Relaxed structures: I4/mmm Pt2Si(112) on F-43m AlAs(110)

1 cell of Pt2Si(112) on 1 of AlAs(110), with [11-1] along [1-10]; the film is strained by +1.8% and −1.7% in the plane and +0.2% along its normal. The learned potential PET-MAD placed the film on the substrate, for up to three pairs of terminations. DFT then relaxed up to 6 Å on each side of the interface, with the rest of the substrate held and the rest of the film rigid, and the same atoms of each slab alone.

The interface (9 Al, 9 As, 12 Pt and 6 Si atoms), relaxed in r2SCAN+rVV10:
36
Lattice="4.0073 0 0 0 5.6672 0 0 0 43.2" pbc="T T F"
As 2 4.08 7.419
Al 4.004 5.238 8.098
Al 2.004 2.849 9.541
As 4.007 1.425 9.654
As 2.005 4.222 11.618
Al 0.002 5.653 11.657
As 0 1.417 13.64
Al 2.004 2.834 13.64
Al 0 0 15.644
As 2.004 4.25 15.644
As 0 1.417 17.648
Al 2.004 2.834 17.648
As 1.999 4.257 19.644
Al 4.003 5.664 19.651
As 3.974 1.425 21.644
Al 1.959 2.815 21.623
As 2.064 4.324 23.547
Al 0.047 0.152 23.742
Si 2.574 2.727 25.61
Pt 0.561 4.191 25.692
Pt 0.57 1.417 25.766
Pt 2.686 4.11 27.711
Si 0.657 5.537 27.691
Pt 2.626 1.286 27.764
Pt 0.665 1.298 29.744
Si 2.688 2.722 29.727
Pt 0.702 4.137 29.734
Pt 2.702 1.3 31.742
Pt 2.703 4.124 31.742
Si 0.696 5.546 31.75
Pt 0.712 1.301 33.728
Pt 0.712 4.125 33.73
Si 2.714 2.714 33.819
Pt 2.72 1.253 35.697
Pt 2.719 4.171 35.701
Si 0.715 5.548 35.808

The strained slab of I4/mmm Pt2Si(112) alone (12 Pt and 6 Si atoms), relaxed in r2SCAN+rVV10:
18
Lattice="4.0073 0 0 0 5.6672 0 0 0 24" pbc="T T F"
Si 2.683 2.726 6.92
Pt 0.679 1.377 7.063
Pt 0.679 4.074 7.064
Si 0.679 5.559 8.948
Pt 2.683 1.302 9.008
Pt 2.683 4.149 9.008
Pt 0.68 1.304 10.997
Si 2.684 2.725 10.979
Pt 0.68 4.148 10.997
Pt 2.684 1.313 13.001
Pt 2.685 4.137 13.001
Si 0.677 5.559 13.009
Pt 0.694 1.314 14.987
Pt 0.694 4.138 14.989
Si 2.696 2.728 15.077
Pt 2.701 1.266 16.956
Pt 2.701 4.184 16.96
Si 0.697 5.561 17.067
